Relaxed surfaces of Te18Bi7PbLu4 (P-3m1)

Miller indices refer to the conventional cell with roughly a = 8.7 Å, c = 31.3 Å. A slab's termination, or an adsorbate's site, needn't be the most stable one. Unless it was free, the lattice is the bulk crystal's, which may come from another functional.

A (0001) slab (14 Bi, 8 Lu, 2 Pb and 36 Te atoms), relaxed in RPBE with the first 44 atoms held:
60
Lattice="8.6773 0 0 -4.3386 7.5147 0 0 0 43.8682" pbc="T T F"
Te 0 0 11.471
Te 4.339 0 11.471
Te -2.169 3.757 11.471
Te 2.169 3.757 11.471
Bi 0 2.508 13.551
Bi 4.339 2.505 13.554
Bi -2.166 6.261 13.551
Bi 2.166 6.261 13.551
Te 2.171 1.254 15.321
Te 6.506 1.254 15.321
Te 0 5.01 15.31
Te 4.339 5.008 15.321
Te 0 0 18.199
Te -2.142 3.773 18.175
Te 2.142 3.773 18.175
Te 0 7.484 18.175
Bi 0 2.534 19.906
Bi -2.144 6.248 19.906
Bi 2.144 6.248 19.906
Pb 4.339 2.505 20.003
Te 0 5.01 22.116
Te 2.14 1.236 22.161
Te 6.537 1.236 22.161
Te 4.339 5.043 22.161
Lu 0 0 24.039
Lu 4.339 0.012 24.011
Lu 2.18 3.751 24.011
Lu 6.497 3.751 24.011
Te 0 2.524 25.606
Te 4.339 2.505 25.611
Te -2.153 6.253 25.606
Te 2.153 6.253 25.606
Te 2.186 1.262 28.817
Te 6.491 1.262 28.817
Te 0 5.01 28.812
Te 4.339 4.991 28.817
Lu 0 0 30.384
Lu -2.159 3.763 30.413
Lu 2.159 3.763 30.413
Lu 0 7.503 30.413
Te 0 2.471 32.263
Te 4.339 2.505 32.307
Te -2.198 6.279 32.263
Te 2.198 6.279 32.263
Te 0 2.504 7.537
Te 4.339 2.505 7.543
Te -2.17 6.263 7.537
Te 2.17 6.263 7.537
Bi 2.167 1.251 9.323
Bi 6.51 1.251 9.323
Bi 0 5.01 9.316
Bi 4.339 5.013 9.323
Pb 0 5.01 34.524
Bi 2.201 1.271 34.628
Bi 6.476 1.271 34.628
Bi 4.339 4.973 34.628
Te 0 0 36.341
Te 4.339 0.045 36.371
Te 2.208 3.735 36.371
Te 6.469 3.735 36.371

A (0001) slab with CO added as an adsorbate (14 Bi, 1 C, 8 Lu, 1 O, 2 Pb and 36 Te atoms), relaxed in RPBE with the first 52 atoms held:
62
Lattice="8.6773 0 0 -4.3386 7.5147 0 0 0 43.8682" pbc="T T F"
Te 4.339 0.045 6.247
Te 2.208 3.735 6.247
Te 6.469 3.735 6.247
Te 0 0 6.277
Bi 2.201 1.271 7.99
Bi 6.476 1.271 7.99
Bi 4.339 4.973 7.99
Pb 0 5.01 8.094
Te 4.339 2.505 10.311
Te 0 2.471 10.356
Te -2.198 6.279 10.356
Te 2.198 6.279 10.356
Lu 0 0 12.234
Lu -2.159 3.763 12.205
Lu 2.159 3.763 12.205
Lu 0 7.503 12.205
Te 2.186 1.262 13.801
Te 6.491 1.262 13.801
Te 0 5.01 13.806
Te 4.339 4.991 13.801
Te 0 2.524 17.012
Te 4.339 2.505 17.007
Te -2.153 6.253 17.012
Te 2.153 6.253 17.012
Lu 0 0 18.579
Lu 4.339 0.012 18.608
Lu 2.18 3.751 18.608
Lu 6.497 3.751 18.608
Te 2.14 1.236 20.457
Te 6.537 1.236 20.457
Te 0 5.01 20.502
Te 4.339 5.043 20.457
Pb 4.339 2.505 22.616
Bi 0 2.534 22.712
Bi -2.144 6.248 22.712
Bi 2.144 6.248 22.712
Te 0 0 24.42
Te -2.142 3.773 24.443
Te 2.142 3.773 24.443
Te 0 7.484 24.443
Te 2.171 1.254 27.297
Te 6.506 1.254 27.297
Te 0 5.01 27.309
Te 4.339 5.008 27.297
Bi 0 2.508 29.067
Bi 4.339 2.505 29.065
Bi -2.166 6.261 29.067
Bi 2.166 6.261 29.067
Te 0 0 31.148
Te 4.339 0 31.148
Te -2.169 3.757 31.148
Te 2.169 3.757 31.148
Bi 2.166 1.252 33.295
Bi 6.51 1.251 33.294
Bi 0 5.008 33.3
Bi 4.339 5.013 33.296
Te 0.002 2.505 35.082
Te 4.34 2.505 35.075
Te -2.166 6.262 35.081
Te 2.17 6.262 35.082
O 0.224 0.467 39.354
C 4.368 6.86 39.416

A (0001) slab with CO2H added as an adsorbate (14 Bi, 1 C, 1 H, 8 Lu, 2 O, 2 Pb and 36 Te atoms), relaxed in RPBE with the first 52 atoms held:
64
Lattice="8.6773 0 0 -4.3386 7.5147 0 0 0 43.8682" pbc="T T F"
Te 0 2.504 6.287
Te 4.339 2.505 6.293
Te -2.17 6.263 6.287
Te 2.17 6.263 6.287
Bi 2.167 1.251 8.073
Bi 6.51 1.251 8.073
Bi 0 5.01 8.066
Bi 4.339 5.013 8.073
Te 0 0 10.221
Te 4.339 0 10.221
Te -2.169 3.757 10.221
Te 2.169 3.757 10.221
Bi 0 2.508 12.301
Bi 4.339 2.505 12.304
Bi -2.166 6.261 12.301
Bi 2.166 6.261 12.301
Te 2.171 1.254 14.071
Te 6.506 1.254 14.071
Te 0 5.01 14.06
Te 4.339 5.008 14.071
Te 0 0 16.949
Te -2.142 3.773 16.925
Te 2.142 3.773 16.925
Te 0 7.484 16.925
Bi 0 2.534 18.656
Bi -2.144 6.248 18.656
Bi 2.144 6.248 18.656
Pb 4.339 2.505 18.753
Te 2.14 1.236 20.911
Te 6.537 1.236 20.911
Te 0 5.01 20.866
Te 4.339 5.043 20.911
Lu 0 0 22.789
Lu 4.339 0.012 22.761
Lu 2.18 3.751 22.761
Lu 6.497 3.751 22.761
Te 0 2.524 24.356
Te 4.339 2.505 24.361
Te -2.153 6.253 24.356
Te 2.153 6.253 24.356
Te 2.186 1.262 27.567
Te 6.491 1.262 27.567
Te 0 5.01 27.562
Te 4.339 4.991 27.567
Lu 0 0 29.134
Lu -2.159 3.763 29.163
Lu 2.159 3.763 29.163
Lu 0 7.503 29.163
Te 0 2.471 31.013
Te -2.198 6.279 31.013
Te 2.198 6.279 31.013
Te 4.339 2.505 31.057
Pb -0.104 5.105 33.049
Bi 2.199 1.203 33.293
Bi 6.484 1.251 33.283
Bi 4.405 5.004 33.297
Te 4.332 0.022 35.032
Te 6.49 3.748 35.045
Te -4.333 7.51 35.038
Te 2.168 3.78 35.09
H 4.6 3.359 36.76
C 2.739 3.075 37.21
O 4.026 3.122 37.537
O 1.839 2.745 37.925

A (0001) slab with CO2H added as an adsorbate (14 Bi, 1 C, 1 H, 8 Lu, 2 O, 2 Pb and 36 Te atoms), relaxed in RPBE with the first 52 atoms held:
64
Lattice="8.6773 0 0 -4.3386 7.5147 0 0 0 43.8682" pbc="T T F"
Te 0 2.504 6.287
Te 4.339 2.505 6.293
Te -2.17 6.263 6.287
Te 2.17 6.263 6.287
Bi 2.167 1.251 8.073
Bi 6.51 1.251 8.073
Bi 0 5.01 8.066
Bi 4.339 5.013 8.073
Te 0 0 10.221
Te 4.339 0 10.221
Te -2.169 3.757 10.221
Te 2.169 3.757 10.221
Bi 0 2.508 12.301
Bi 4.339 2.505 12.304
Bi -2.166 6.261 12.301
Bi 2.166 6.261 12.301
Te 2.171 1.254 14.071
Te 6.506 1.254 14.071
Te 0 5.01 14.06
Te 4.339 5.008 14.071
Te 0 0 16.949
Te -2.142 3.773 16.925
Te 2.142 3.773 16.925
Te 0 7.484 16.925
Bi 0 2.534 18.656
Bi -2.144 6.248 18.656
Bi 2.144 6.248 18.656
Pb 4.339 2.505 18.753
Te 2.14 1.236 20.911
Te 6.537 1.236 20.911
Te 0 5.01 20.866
Te 4.339 5.043 20.911
Lu 0 0 22.789
Lu 4.339 0.012 22.761
Lu 2.18 3.751 22.761
Lu 6.497 3.751 22.761
Te 0 2.524 24.356
Te 4.339 2.505 24.361
Te -2.153 6.253 24.356
Te 2.153 6.253 24.356
Te 2.186 1.262 27.567
Te 6.491 1.262 27.567
Te 0 5.01 27.562
Te 4.339 4.991 27.567
Lu 0 0 29.134
Lu -2.159 3.763 29.163
Lu 2.159 3.763 29.163
Lu 0 7.503 29.163
Te 0 2.471 31.013
Te -2.198 6.279 31.013
Te 2.198 6.279 31.013
Te 4.339 2.505 31.057
Bi 6.463 0.99 33.148
Pb 0.018 4.981 33.218
Bi 2.178 1.246 33.271
Bi 4.303 4.967 33.372
Te 4.35 0.024 35.02
Te 4.308 7.507 35.014
Te 2.197 3.697 35.099
Te 6.495 3.699 35.133
H -0.348 4.334 37.183
C -2.241 4.638 37.214
O 5.428 5.032 37.721
O -1.033 4.644 37.81
